Relaxed surfaces of HgPd4Ag3 (C2/m)

Miller indices refer to the conventional cell with roughly a = 9.8 Å, b = 5.7 Å, c = 5.6 Å, beta = 124.2°. A slab's termination, or an adsorbate's site, needn't be the most stable one. Unless it was free, the lattice is the bulk crystal's, which may come from another functional.

A (001) slab (6 Ag, 2 Hg and 8 Pd atoms), relaxed in RPBE with the first 8 atoms held:
16
Lattice="5.7724 0 0 -2.8862 5.0584 0 0 0 21.5606" pbc="T T F"
Ag 1.421 0.913 5.893
Ag 4.352 0.913 5.893
Ag 0 3.464 5.983
Pd 2.886 3.457 6.042
Pd 0 1.841 8.337
Hg 2.886 1.841 8.337
Pd -1.443 4.37 8.337
Pd 1.443 4.37 8.337
Ag 0 0.236 10.703
Pd 2.886 0.237 10.709
Ag -1.429 2.787 10.741
Ag 1.429 2.787 10.741
Pd 1.451 1.134 13.03
Pd 4.321 1.134 13.03
Pd 2.886 3.67 13.08
Hg 0 3.686 13.334

A (001) slab with OH added as an adsorbate (6 Ag, 1 H, 2 Hg, 1 O and 8 Pd atoms), relaxed in RPBE with the first 8 atoms held:
18
Lattice="5.7724 0 0 -2.8862 5.0584 0 0 0 21.5606" pbc="T T F"
Ag 1.421 0.913 5.893
Ag 4.352 0.913 5.893
Ag 0 3.464 5.983
Pd 2.886 3.457 6.042
Pd 0 1.841 8.337
Hg 2.886 1.841 8.337
Pd -1.443 4.37 8.337
Pd 1.443 4.37 8.337
Ag 0 0.217 10.708
Pd 2.886 0.272 10.744
Ag -1.421 2.764 10.718
Ag 1.421 2.764 10.719
Pd 2.887 3.53 13.02
Pd 1.466 1.039 13.094
Pd 4.309 1.038 13.092
Hg 0 3.681 13.206
O 0 1.193 14.702
H -0.001 0.356 15.198

A (001) slab with OH added as an adsorbate (6 Ag, 1 H, 2 Hg, 1 O and 8 Pd atoms), relaxed in RPBE with the first 8 atoms held:
18
Lattice="5.7724 0 0 -2.8862 5.0584 0 0 0 21.5606" pbc="T T F"
Hg 0 3.677 5.741
Pd 1.451 1.13 6.025
Pd 4.321 1.13 6.025
Pd 2.886 3.657 5.988
Ag 0 0.232 8.337
Pd 2.886 0.232 8.337
Ag -1.443 2.761 8.337
Ag 1.443 2.761 8.337
Pd 0 1.84 10.721
Hg 2.886 1.83 10.726
Pd -1.467 4.404 10.713
Pd 1.467 4.403 10.711
Ag 0.001 3.479 12.998
Pd 2.888 3.466 13.039
Ag 1.388 0.892 13.178
Ag 4.386 0.891 13.174
O 2.877 2.008 14.674
H 2.856 2.366 15.576

A (001) slab with OH added as an adsorbate (6 Ag, 1 H, 2 Hg, 1 O and 8 Pd atoms), relaxed in RPBE with the first 8 atoms held:
18
Lattice="5.7724 0 0 -2.8862 5.0584 0 0 0 21.5606" pbc="T T F"
Ag 1.421 0.913 5.893
Ag 4.352 0.913 5.893
Ag 0 3.464 5.983
Pd 2.886 3.457 6.042
Pd 0 1.841 8.337
Hg 2.886 1.841 8.337
Pd -1.443 4.37 8.337
Pd 1.443 4.37 8.337
Ag -0.003 0.218 10.681
Pd 2.906 0.223 10.739
Ag -1.422 2.764 10.735
Ag 1.427 2.768 10.708
Pd 1.429 1.088 12.981
Pd 2.861 3.631 13.016
Pd 4.269 1.071 13.076
Hg -0.003 3.701 13.304
O -0.77 1.909 14.882
H -0.098 1.328 15.285
